Relaxed structures from a DFT study of the reaction O-H* + Sn(NMe2)4 → O-Sn(NMe2)3* + HNMe2 (first ligand exchange) on α-cristobalite SiO2(101) with 4.9 single silanols per nm²

They can include metastable forms and reference structures, such as a clean host or a free molecule. Learned potentials proposed many of the starting structures, and made any amorphous part.

A slab (C8H40N4O64Si32Sn), relaxed in r2SCAN+rVV10 with the first 40 atoms held:
149
Lattice="12.8567 0 0 -2.0524 12.6918 0 0 0 27.5" pbc="T T F"
H 7.08 2.814 6
H 3.353 5.987 6
H -0.375 9.16 6
H 8.755 12.333 6
H 1.73 0.184 6.474
H 10.859 3.357 6.474
H 7.132 6.53 6.474
H 3.405 9.703 6.474
O 5.86 1.102 7.332
O 2.133 4.275 7.332
O 11.262 7.448 7.332
O 7.535 10.621 7.332
Si 6.589 2.542 7.355
Si 2.862 5.715 7.355
Si -0.866 8.888 7.355
Si 8.264 12.061 7.355
Si 2.254 0.295 7.843
O 9.267 0.518 7.773
Si 11.383 3.467 7.843
O 5.539 3.691 7.773
Si 7.656 6.64 7.843
O 1.812 6.864 7.773
Si 3.929 9.813 7.843
O 10.941 10.037 7.773
O 0 2.816 7.898
O 9.129 5.989 7.898
O 5.402 9.162 7.898
O 1.675 12.335 7.898
Si 5.232 0.017 8.345
O 2.383 1.84 8.29
Si 1.505 3.19 8.345
O 11.512 5.013 8.29
Si 10.634 6.363 8.345
O 7.785 8.186 8.29
Si 6.907 9.536 8.345
O 4.058 11.358 8.29
O 7.806 2.577 8.414
O 4.078 5.75 8.414
O 0.351 8.923 8.414
O 9.481 12.096 8.414
Si 9.106 1.721 8.849
O 10.407 2.678 8.863
Si 5.377 4.888 8.853
O 6.679 5.847 8.865
Si 1.652 8.069 8.86
O 2.957 9.018 8.862
Si 10.778 11.238 8.85
O -0.776 12.192 8.865
O 5.267 0.665 9.813
O 1.527 3.826 9.829
O 10.649 7.003 9.826
O 6.917 10.161 9.832
O 8.926 1.151 10.349
O 5.185 4.289 10.343
O 10.556 10.668 10.345
O 1.468 7.545 10.381
Si 4.575 0.413 11.242
O 9.152 5.371 11.241
O 1.735 11.692 11.209
O 0.041 2.193 11.251
Si 0.854 3.594 11.271
Si 9.962 6.774 11.261
O 5.454 8.546 11.303
Si 6.24 9.963 11.28
O 3.546 1.628 11.531
O -0.14 4.825 11.599
O 8.959 7.995 11.595
O 5.246 11.194 11.582
Si 9.385 1.381 11.883
Si 5.631 4.509 11.885
Si 1.91 7.767 11.929
Si 11.055 10.881 11.871
O -0.335 10.262 12.075
O 10.85 0.768 12.163
O 9.504 2.952 12.245
O 7.109 3.923 12.164
O 5.726 6.081 12.223
O 3.372 7.143 12.202
O -1.683 12.45 12.245
O 5.729 0.462 12.369
Si 12.4 1.136 12.381
O 2.001 3.58 12.413
Si 8.655 4.318 12.376
O 11.115 6.776 12.397
Si 4.934 7.474 12.41
O 2.016 9.321 12.356
O 7.411 9.986 12.402
Si 1.19 10.717 12.398
Si 3.326 2.697 12.726
Si -0.401 5.94 12.746
Si 8.732 9.119 12.741
Si 4.999 12.302 12.746
O 8.325 0.616 12.828
O 4.583 3.714 12.834
O 10.006 10.109 12.84
O 0.843 6.966 12.854
O 8.892 4.998 13.843
O 1.333 11.535 13.777
O -0.215 1.797 13.855
O 5.195 8.058 13.904
H 3.224 0.927 14.076
O 3.023 1.879 14.104
H 0.701 1.765 14.166
H 9.806 4.976 14.158
O -0.741 5.202 14.161
H 6.116 8.213 14.151
O 8.398 8.388 14.164
O 4.712 11.604 14.162
H -0.375 4.321 14.296
H 8.72 7.486 14.275
H 1.871 11.222 14.619
H 5.387 11.067 14.735
H 5.852 1.869 14.762
H 3.433 9.126 15.035
H 7.497 1.337 15.145
H 1.679 8.917 15.12
C 6.593 1.772 15.568
C 2.559 9.27 15.671
H 6.842 2.785 15.907
H 6.929 12.581 15.88
N 2.388 10.693 15.988
H 7.943 11.139 16.005
H 0.314 10.563 16.245
N 5.888 10.769 16.187
H 6.993 9.001 16.394
C 7.052 11.633 16.406
H 4.133 1.806 16.649
H 2.657 8.638 16.563
H 5.249 8.806 16.626
N 6.116 1.001 16.702
C 6.096 9.466 16.818
C 1.188 10.908 16.807
Sn 4.071 11.675 16.763
H 1.057 11.971 17.013
C 4.972 1.64 17.341
H 7.233 11.846 17.469
H 5.274 2.621 17.729
H 1.215 10.373 17.763
H 6.241 9.545 17.904
H 4.62 1.042 18.184
H 3.091 9.444 18.593
N 3.854 11.396 18.772
H 6.866 0.51 19.239
C 3.569 10.093 19.329
H 4.474 9.574 19.688
C 4.58 12.24 19.698
H 5.525 11.783 20.037
H 2.886 10.176 20.187
H 3.976 12.432 20.597

A slab (C8H40N4O64Si32Sn), relaxed in r2SCAN+rVV10 with the first 40 atoms held:
149
Lattice="12.8567 0 0 -2.0524 12.6918 0 0 0 27.5" pbc="T T F"
H 7.08 2.814 6
H 3.353 5.987 6
H -0.375 9.16 6
H 8.755 12.333 6
H 1.73 0.184 6.474
H 10.859 3.357 6.474
H 7.132 6.53 6.474
H 3.405 9.703 6.474
O 5.86 1.102 7.332
O 2.133 4.275 7.332
O 11.262 7.448 7.332
O 7.535 10.621 7.332
Si 6.589 2.542 7.355
Si 2.862 5.715 7.355
Si -0.866 8.888 7.355
Si 8.264 12.061 7.355
Si 2.254 0.295 7.843
O 9.267 0.518 7.773
Si 11.383 3.467 7.843
O 5.539 3.691 7.773
Si 7.656 6.64 7.843
O 1.812 6.864 7.773
Si 3.929 9.813 7.843
O 10.941 10.037 7.773
O 0 2.816 7.898
O 9.129 5.989 7.898
O 5.402 9.162 7.898
O 1.675 12.335 7.898
Si 5.232 0.017 8.345
O 2.383 1.84 8.29
Si 1.505 3.19 8.345
O 11.512 5.013 8.29
Si 10.634 6.363 8.345
O 7.785 8.186 8.29
Si 6.907 9.536 8.345
O 4.058 11.358 8.29
O 7.806 2.577 8.414
O 4.078 5.75 8.414
O 0.351 8.923 8.414
O 9.481 12.096 8.414
Si 9.107 1.721 8.851
O 10.407 2.678 8.863
Si 5.376 4.888 8.855
O 6.678 5.846 8.865
Si 1.65 8.069 8.86
O 2.957 9.017 8.863
Si 10.779 11.238 8.851
O -0.775 12.193 8.864
O 5.264 0.649 9.822
O 1.522 3.846 9.816
O 10.653 7.004 9.825
O 6.922 10.16 9.833
O 5.183 4.291 10.346
O 10.569 10.67 10.349
O 8.932 1.155 10.354
O 1.448 7.55 10.379
O 0.051 2.199 11.232
O 9.139 5.383 11.236
Si 4.582 0.413 11.26
Si 0.843 3.612 11.253
Si 9.958 6.781 11.256
O 5.445 8.547 11.291
Si 6.241 9.958 11.279
O 1.736 11.695 11.258
O 3.559 1.636 11.536
O -0.166 4.829 11.582
O 8.961 8.01 11.577
O 5.257 11.196 11.585
Si 9.389 1.395 11.889
Si 5.626 4.513 11.889
Si 1.896 7.758 11.926
Si 11.055 10.892 11.878
O -0.338 10.272 12.108
O 10.857 0.791 12.175
O 9.502 2.968 12.243
O 7.105 3.93 12.17
O 5.721 6.086 12.223
O 3.359 7.125 12.167
O -1.682 12.463 12.242
O 5.742 0.461 12.384
Si 12.411 1.155 12.377
O 2.005 3.625 12.378
Si 8.65 4.331 12.375
O 11.104 6.78 12.399
Si 4.915 7.474 12.391
O 2.009 9.307 12.371
O 7.4 9.969 12.414
Si 1.191 10.708 12.436
Si 3.307 2.721 12.71
Si -0.416 5.934 12.742
Si 8.736 9.117 12.739
O 8.331 0.63 12.837
O 4.58 3.717 12.841
O 9.993 10.127 12.837
Si 5.017 12.302 12.752
O 0.834 6.953 12.852
O -0.18 1.837 13.836
O 8.891 5.017 13.839
O 1.337 11.504 13.83
O 5.13 8.068 13.886
H 3.171 0.976 14.089
H 0.745 1.817 14.126
O 2.919 1.914 14.074
O -0.755 5.183 14.15
H 9.805 4.987 14.155
H 8.716 7.45 14.237
H 6.032 8.282 14.155
O 8.432 8.368 14.157
O 4.742 11.599 14.171
H -0.402 4.294 14.271
H 5.32 10.896 14.614
H 1.883 11.209 14.655
H 5.667 1.397 14.851
H 3.371 9.053 15.041
H 1.611 8.945 15.175
C 2.527 9.233 15.706
H 7.047 12.069 15.666
H 8.03 1.484 15.783
H 7.935 10.54 15.766
H 4.376 0.863 15.945
C 5.333 1.383 15.899
N 5.874 10.369 16.105
N 2.448 10.656 16.066
H 5.153 2.422 16.199
C 7.126 11.128 16.213
H 6.882 8.542 16.288
H 0.388 10.626 16.457
H 5.144 8.453 16.607
H 2.61 8.575 16.582
C 6.036 9.065 16.747
N 6.286 0.772 16.808
C 7.563 1.466 16.78
Sn 4.219 11.44 16.854
C 1.318 10.882 16.976
H 7.408 2.509 17.083
H 7.412 11.346 17.253
H 1.265 11.933 17.269
H 8.267 1.017 17.484
H 6.245 9.148 17.822
H 1.38 10.278 17.89
H 3.698 9.018 18.611
N 4.135 11.06 18.841
H 6.483 0.369 19.375
C 3.878 9.755 19.396
C 4.32 12.082 19.844
H 4.718 9.386 20.005
H 2.989 9.764 20.046
H 5.208 11.891 20.466
H 3.455 12.135 20.522

A slab (C8H40N4O64Si32Sn), relaxed in r2SCAN+rVV10 with the first 40 atoms held:
149
Lattice="12.8567 0 0 -2.0524 12.6918 0 0 0 27.5" pbc="T T F"
H 7.08 2.814 6
H 3.353 5.987 6
H -0.375 9.16 6
H 8.755 12.333 6
H 1.73 0.184 6.474
H 10.859 3.357 6.474
H 7.132 6.53 6.474
H 3.405 9.703 6.474
O 5.86 1.102 7.332
O 2.133 4.275 7.332
O 11.262 7.448 7.332
O 7.535 10.621 7.332
Si 6.589 2.542 7.355
Si 2.862 5.715 7.355
Si -0.866 8.888 7.355
Si 8.264 12.061 7.355
Si 2.254 0.295 7.843
O 9.267 0.518 7.773
Si 11.383 3.467 7.843
O 5.539 3.691 7.773
Si 7.656 6.64 7.843
O 1.812 6.864 7.773
Si 3.929 9.813 7.843
O 10.941 10.037 7.773
O 0 2.816 7.898
O 9.129 5.989 7.898
O 5.402 9.162 7.898
O 1.675 12.335 7.898
Si 5.232 0.017 8.345
O 2.383 1.84 8.29
Si 1.505 3.19 8.345
O 11.512 5.013 8.29
Si 10.634 6.363 8.345
O 7.785 8.186 8.29
Si 6.907 9.536 8.345
O 4.058 11.358 8.29
O 7.806 2.577 8.414
O 4.078 5.75 8.414
O 0.351 8.923 8.414
O 9.481 12.096 8.414
Si 10.774 11.238 8.843
Si 9.108 1.721 8.852
O 10.406 2.681 8.861
Si 5.373 4.884 8.862
O 6.677 5.843 8.865
Si 1.653 8.071 8.862
O 2.957 9.02 8.863
O -0.774 12.186 8.866
O 5.311 0.65 9.818
O 1.524 3.85 9.812
O 10.656 6.996 9.829
O 6.896 10.163 9.833
O 5.163 4.283 10.35
O 10.509 10.652 10.324
O 8.957 1.153 10.356
O 1.474 7.582 10.398
Si 4.583 0.443 11.233
O 0.026 2.219 11.219
O 9.117 5.381 11.226
O 1.703 11.731 11.189
Si 0.859 3.614 11.256
Si 9.952 6.769 11.257
O 5.46 8.523 11.306
Si 6.231 9.951 11.287
O 3.574 1.672 11.466
O -0.132 4.853 11.582
O 8.965 8.004 11.58
O 5.223 11.164 11.622
Si 11.007 10.888 11.839
Si 9.383 1.399 11.9
Si 5.576 4.474 11.908
Si 1.888 7.81 11.951
O -0.378 10.258 12.018
O 10.854 0.821 12.231
O 7.076 3.926 12.168
O 5.653 6.05 12.248
O -1.703 12.457 12.184
O 9.477 2.976 12.251
O 3.348 7.211 12.263
Si 1.125 10.75 12.337
O 5.695 0.406 12.408
Si 12.421 1.169 12.372
O 2.009 3.596 12.381
Si 8.617 4.334 12.366
O 11.09 6.755 12.41
Si 4.928 7.475 12.429
O 1.969 9.374 12.393
O 7.412 9.974 12.397
Si -0.405 5.944 12.743
Si 8.729 9.111 12.738
O 8.302 0.634 12.816
Si 3.279 2.634 12.758
O 9.992 10.121 12.843
Si 5.005 12.288 12.78
O 4.564 3.654 12.872
O 0.808 7.012 12.861
H 1.03 12.529 13.708
O -0.063 1.811 13.824
O 8.855 5.038 13.826
O 1.217 11.56 13.765
O 5.237 8.064 13.912
O 2.89 1.72 13.999
H 0.902 1.803 14.005
H 9.767 4.999 14.146
H 6.16 8.254 14.128
H -0.352 4.292 14.248
O -0.701 5.187 14.158
H 8.673 7.427 14.21
O 8.422 8.358 14.154
O 4.906 11.648 14.249
H 4.119 11.162 14.604
H -1.168 12.048 14.628
H -0.583 9.56 14.771
H 1.775 9.08 14.921
H 3.427 8.493 15.132
H 5.814 0.539 15.348
H 3.459 1.202 15.251
H 5.435 2.247 15.636
C 2.615 9.042 15.612
C -1.309 12.004 15.713
C -0.774 9.671 15.849
N 3.085 10.405 15.925
H 10.494 11.764 15.898
C 5.347 1.236 16.04
H 11.015 9.473 16.004
H 0.928 0.308 16.119
N 3.91 0.912 16.203
H -0.209 8.907 16.386
H 4.973 9.682 16.429
N -0.477 11.002 16.368
H 2.311 8.483 16.511
Sn 1.473 11.499 16.626
H 3.424 2.832 16.896
C 4.202 10.319 16.873
H 5.856 1.189 17.004
H 4.646 11.304 17.028
C 3.294 1.796 17.213
H 2.229 1.585 17.296
H 3.919 9.892 17.844
H 3.761 1.646 18.186
N 1.588 11.564 18.648
H 3.549 12.326 18.744
H -0.395 10.939 18.89
C 2.726 12.037 19.398
C 0.457 11.249 19.495
H 4.519 0.222 20.014
H 3.11 11.267 20.085
H 0.152 12.12 20.097
H 0.699 10.438 20.197

A slab (C8H40N4O64Si32Sn), relaxed in r2SCAN+rVV10 with the first 40 atoms held:
149
Lattice="12.8567 0 0 -2.0524 12.6918 0 0 0 27.5" pbc="T T F"
H 7.08 2.814 6
H 3.353 5.987 6
H -0.375 9.16 6
H 8.755 12.333 6
H 1.73 0.184 6.474
H 10.859 3.357 6.474
H 7.132 6.53 6.474
H 3.405 9.703 6.474
O 5.86 1.102 7.332
O 2.133 4.275 7.332
O 11.262 7.448 7.332
O 7.535 10.621 7.332
Si 6.589 2.542 7.355
Si 2.862 5.715 7.355
Si -0.866 8.888 7.355
Si 8.264 12.061 7.355
Si 2.254 0.294 7.843
O 9.266 0.518 7.774
Si 11.383 3.467 7.843
O 5.539 3.691 7.774
Si 7.656 6.64 7.843
O 1.812 6.864 7.774
Si 3.929 9.813 7.843
O 10.942 10.037 7.774
O 0 2.816 7.898
O 9.129 5.989 7.898
O 5.402 9.162 7.898
O 1.675 12.335 7.898
Si 5.232 0.017 8.345
O 2.383 1.84 8.29
Si 1.505 3.19 8.345
O 11.512 5.013 8.29
Si 10.634 6.363 8.345
O 7.785 8.186 8.29
Si 6.907 9.536 8.345
O 4.058 11.358 8.29
O 7.806 2.577 8.414
O 4.078 5.75 8.414
O 0.351 8.923 8.414
O 9.48 12.096 8.414
Si 10.775 11.239 8.848
Si 9.109 1.721 8.85
O 10.408 2.68 8.863
Si 5.376 4.888 8.853
O 6.678 5.846 8.865
Si 1.651 8.064 8.856
O 2.953 9.019 8.864
O -0.774 12.188 8.867
O 5.246 0.646 9.836
O 1.532 3.862 9.804
O 10.674 7.008 9.822
O 6.914 10.167 9.831
O 5.184 4.281 10.34
O 10.524 10.674 10.341
O 8.952 1.154 10.353
O 1.47 7.493 10.36
O 0.144 2.133 11.2
Si 0.882 3.577 11.242
O 9.193 5.35 11.211
Si 4.613 0.39 11.302
Si 9.998 6.754 11.256
O 5.48 8.529 11.295
Si 6.268 9.947 11.293
O 1.791 11.655 11.252
O -0.174 4.749 11.595
O 8.99 7.965 11.597
O 5.278 11.163 11.649
O 3.588 1.588 11.667
Si 9.433 1.38 11.882
Si 5.669 4.497 11.87
Si 1.934 7.688 11.901
Si 11.058 10.85 11.855
O -0.336 10.193 11.988
O 10.91 0.78 12.146
O 7.149 3.898 12.116
O 9.554 2.952 12.25
O 5.786 6.069 12.203
O 3.408 7.085 12.16
O 2.055 3.628 12.343
Si 8.687 4.306 12.349
O 2.019 9.243 12.319
O -1.654 12.406 12.273
O 5.775 0.406 12.426
Si 12.467 1.122 12.357
O 11.149 6.745 12.395
Si 4.963 7.445 12.386
O 7.456 9.949 12.394
Si 1.183 10.63 12.351
Si -0.386 5.876 12.739
O 8.381 0.622 12.83
Si 3.344 2.744 12.78
O 0.884 6.872 12.834
Si 8.765 9.079 12.75
Si 5.074 12.285 12.812
O 4.643 3.717 12.852
O 10.042 10.072 12.853
O -0.118 1.84 13.801
O 8.895 5.012 13.812
O 1.306 11.367 13.775
O 5.199 8.018 13.889
H 0.825 1.911 14.037
H 9.803 4.98 14.145
H 6.106 8.249 14.126
O 2.881 2.149 14.205
O -0.719 5.144 14.161
H 8.673 7.399 14.219
O 8.454 8.337 14.17
H -0.414 4.233 14.25
O 5.008 11.651 14.281
H 0.702 11.157 14.553
H 4.211 11.296 14.751
H 3.425 1.61 14.864
H 2.059 9.304 15.185
H -1.746 11.873 15.164
H 6.051 0.76 15.419
H 3.722 8.769 15.38
H 1.473 0.446 15.544
H 5.568 2.457 15.508
H -1.229 9.547 15.735
C 2.9 9.287 15.878
C -1.018 12.21 15.91
C 5.546 1.498 16.039
N 0.022 11.193 16.072
N 3.327 10.659 16.19
N 4.149 1.11 16.278
C -0.545 9.918 16.508
H 5.303 10.089 16.564
H 3.511 3.053 16.745
H 0.235 9.172 16.656
H 2.624 8.713 16.775
H -1.564 12.416 16.841
Sn 1.8 11.842 16.883
H 6.112 1.623 16.973
C 4.5 10.634 17.07
C 3.504 2.056 17.196
H 4.862 11.65 17.247
H 2.462 1.777 17.366
H -1.12 10.005 17.44
H 4.307 10.145 18.035
H 4.01 2.117 18.168
H -0.438 11.511 18.875
N 1.653 11.732 18.917
H 3.677 12.21 19.258
C 0.346 11.907 19.522
H 2.162 0.271 19.737
C 2.705 12.285 19.748
H 4.588 0.652 20.005
H 0.295 11.362 20.474
H 2.772 11.73 20.694

A slab (C6H33N3O64Si32Sn), relaxed in r2SCAN+rVV10 with the first 40 atoms held:
139
Lattice="12.8567 0 0 -2.0524 12.6918 0 0 0 27.5" pbc="T T F"
H 7.08 2.814 6
H 3.353 5.987 6
H -0.375 9.16 6
H 8.755 12.333 6
H 1.73 0.184 6.474
H 10.859 3.357 6.474
H 7.132 6.53 6.474
H 3.405 9.703 6.474
O 5.86 1.102 7.332
O 2.133 4.275 7.332
O 11.262 7.448 7.332
O 7.535 10.621 7.332
Si 6.589 2.542 7.355
Si 2.862 5.715 7.355
Si -0.866 8.888 7.355
Si 8.264 12.061 7.355
Si 2.254 0.295 7.843
O 9.267 0.518 7.773
Si 11.383 3.467 7.843
O 5.539 3.691 7.773
Si 7.656 6.64 7.843
O 1.812 6.864 7.773
Si 3.929 9.813 7.843
O 10.941 10.037 7.773
O 0 2.816 7.898
O 9.129 5.989 7.898
O 5.402 9.162 7.898
O 1.675 12.335 7.898
Si 5.232 0.017 8.345
O 2.383 1.84 8.29
Si 1.505 3.19 8.345
O 11.512 5.013 8.29
Si 10.634 6.363 8.345
O 7.785 8.186 8.29
Si 6.907 9.536 8.345
O 4.058 11.358 8.29
O 7.806 2.577 8.414
O 4.078 5.75 8.414
O 0.351 8.923 8.414
O 9.481 12.096 8.414
Si 10.776 11.238 8.845
Si 9.109 1.721 8.852
O 10.407 2.68 8.863
Si 5.376 4.889 8.853
O 6.679 5.845 8.865
Si 1.652 8.066 8.855
O 2.954 9.02 8.864
O -0.775 12.189 8.866
O 5.241 0.646 9.837
O 1.52 3.849 9.811
O 10.671 7.005 9.824
O 6.922 10.172 9.827
O 5.182 4.29 10.342
O 10.526 10.657 10.33
O 8.953 1.153 10.356
O 1.475 7.509 10.365
O 0.12 2.147 11.241
O 9.209 5.33 11.215
O 1.745 11.663 11.227
Si 4.592 0.384 11.295
Si 0.874 3.583 11.256
Si 9.993 6.746 11.257
O 5.478 8.507 11.251
Si 6.259 9.928 11.274
O -0.166 4.772 11.605
O 8.967 7.944 11.593
O 5.249 11.132 11.621
O 3.582 1.59 11.674
Si 11.049 10.838 11.847
Si 9.422 1.365 11.893
Si 5.664 4.5 11.874
Si 1.934 7.712 11.907
O -0.345 10.184 11.997
O 7.145 3.904 12.114
O 10.897 0.769 12.169
O 5.776 6.07 12.221
O 3.405 7.107 12.178
O -1.662 12.396 12.249
O 9.534 2.933 12.275
O 2.021 9.267 12.334
O 5.754 0.369 12.422
Si 12.457 1.108 12.381
O 2.053 3.637 12.351
Si 8.684 4.299 12.357
O 11.143 6.758 12.398
Si 4.966 7.455 12.377
O 7.431 9.932 12.39
Si 1.166 10.645 12.353
Si -0.386 5.899 12.746
Si 8.746 9.066 12.74
O 8.358 0.593 12.824
Si 3.339 2.748 12.787
O 0.879 6.904 12.84
O 10.017 10.062 12.828
Si 5.06 12.25 12.785
O 4.64 3.717 12.852
O -0.115 1.773 13.844
O 8.889 5.014 13.815
O 1.261 11.398 13.76
O 5.223 8.08 13.856
H 0.825 1.832 14.09
H 6.143 8.258 14.096
O 2.885 2.156 14.215
H 9.792 4.972 14.16
O -0.717 5.183 14.174
H 8.678 7.402 14.23
O 8.429 8.332 14.162
H -0.355 4.3 14.31
O 4.978 11.603 14.258
H 4.341 10.899 14.516
H 3.391 1.503 14.792
H -1.311 11.551 14.921
H 1.977 8.579 14.962
H -1.301 9.783 15.041
H 6.016 0.652 15.439
H 3.588 8.053 15.44
C -1.291 10.715 15.622
C 2.744 8.68 15.733
Sn 1.61 11.359 15.684
N 3.197 10.076 15.83
H 5.388 2.217 15.983
N 4.005 0.646 16.093
C 5.382 1.138 16.179
H 10.637 10.75 16.205
N -0.151 10.825 16.525
H 2.336 8.306 16.681
H 5.027 9.616 16.721
C 4.153 10.244 16.923
H 3.13 2.301 17.029
H 4.496 11.277 16.974
H 2.155 0.82 17.096
H -0.135 8.75 17.062
H 5.817 0.978 17.174
C 3.17 1.215 17.156
C -0.128 9.755 17.509
H 3.749 9.947 17.901
H 3.566 1.004 18.158
H -1.012 9.832 18.154
H 0.753 9.835 18.152

A slab (C6H33N3O64Si32Sn), relaxed in r2SCAN+rVV10 with the first 40 atoms held:
139
Lattice="12.8567 0 0 -2.0524 12.6918 0 0 0 27.5" pbc="T T F"
H 7.08 2.814 6
H 3.353 5.987 6
H -0.375 9.16 6
H 8.755 12.333 6
H 1.73 0.184 6.474
H 10.859 3.357 6.474
H 7.132 6.53 6.474
H 3.405 9.703 6.474
O 5.86 1.102 7.332
O 2.133 4.275 7.332
O 11.262 7.448 7.332
O 7.535 10.621 7.332
Si 6.589 2.542 7.355
Si 2.862 5.715 7.355
Si -0.866 8.888 7.355
Si 8.264 12.061 7.355
Si 2.254 0.295 7.843
O 9.267 0.518 7.773
Si 11.383 3.467 7.843
O 5.539 3.691 7.773
Si 7.656 6.64 7.843
O 1.812 6.864 7.773
Si 3.929 9.813 7.843
O 10.941 10.037 7.773
O 0 2.816 7.898
O 9.129 5.989 7.898
O 5.402 9.162 7.898
O 1.675 12.335 7.898
Si 5.232 0.017 8.345
O 2.383 1.84 8.29
Si 1.505 3.19 8.345
O 11.512 5.013 8.29
Si 10.634 6.363 8.345
O 7.785 8.186 8.29
Si 6.907 9.536 8.345
O 4.058 11.358 8.29
O 7.806 2.577 8.414
O 4.078 5.75 8.414
O 0.351 8.923 8.414
O 9.481 12.096 8.414
Si 10.776 11.238 8.847
Si 9.108 1.721 8.852
O 10.407 2.679 8.863
Si 5.376 4.888 8.856
O 6.679 5.845 8.865
Si 1.652 8.066 8.855
O 2.954 9.019 8.864
O -0.775 12.189 8.866
O 5.237 0.657 9.834
O 1.523 3.86 9.803
O 10.673 7.002 9.824
O 6.929 10.166 9.829
O 5.182 4.29 10.348
O 10.53 10.662 10.335
O 8.947 1.152 10.354
O 1.471 7.506 10.363
O 0.131 2.141 11.214
Si 0.877 3.58 11.244
O 9.207 5.329 11.215
O 1.767 11.645 11.198
Si 4.6 0.373 11.295
Si 9.999 6.742 11.259
O 5.503 8.487 11.254
Si 6.277 9.912 11.279
O -0.17 4.76 11.6
O 8.983 7.946 11.6
O 5.26 11.11 11.629
O 3.581 1.559 11.71
Si 9.423 1.361 11.889
Si 5.662 4.487 11.883
Si 1.935 7.701 11.904
Si 11.058 10.845 11.851
O -0.334 10.195 11.997
O 7.145 3.896 12.119
O 10.902 0.77 12.15
O 5.771 6.054 12.244
O 3.409 7.1 12.163
O 9.533 2.929 12.274
O 2.062 3.636 12.33
O 2.022 9.255 12.334
Si 1.184 10.644 12.339
O -1.658 12.404 12.253
O 5.772 0.352 12.412
Si 12.46 1.116 12.364
Si 8.685 4.297 12.357
O 11.151 6.748 12.398
Si 4.968 7.445 12.381
O 7.449 9.927 12.394
Si -0.382 5.885 12.745
O 8.37 0.578 12.823
Si 3.328 2.739 12.799
O 0.885 6.887 12.838
Si 8.766 9.066 12.751
O 10.037 10.064 12.841
Si 5.075 12.231 12.788
O 4.641 3.693 12.859
O 1.308 11.42 13.729
O -0.123 1.814 13.814
O 8.897 5.014 13.813
O 5.209 8.08 13.858
H 0.818 1.879 14.061
H 6.124 8.267 14.105
O 2.825 2.186 14.228
H 9.8 4.969 14.156
O -0.709 5.159 14.169
H 8.694 7.399 14.238
O 8.453 8.332 14.173
H -0.386 4.256 14.277
O 4.99 11.595 14.265
H 4.331 10.92 14.535
H 5.708 0.949 14.856
H 3.287 1.553 14.864
H -1.599 11.637 14.914
H 2.036 8.563 14.955
H -0.918 9.278 15.426
H 3.638 8.116 15.532
Sn 1.569 11.417 15.671
C 5.35 1.248 15.837
C 2.75 8.706 15.768
H 1.076 0.254 15.931
H 5.277 2.341 15.854
N 3.133 10.119 15.875
C -1.299 11.902 15.936
N 4.017 0.695 16.088
C -0.683 9.636 16.44
N -0.255 11.033 16.479
H 6.091 0.946 16.587
H 10.668 11.832 16.571
H 2.308 8.319 16.696
H 4.956 9.761 16.83
H 0.077 8.986 16.873
H 11.263 9.529 17.039
C 4.04 10.336 17.001
H 4.322 11.388 17.066
H 3.34 2.243 17.332
C 3.496 1.16 17.377
H 2.543 0.682 17.607
H 3.618 10.017 17.964
H 4.19 0.955 18.202
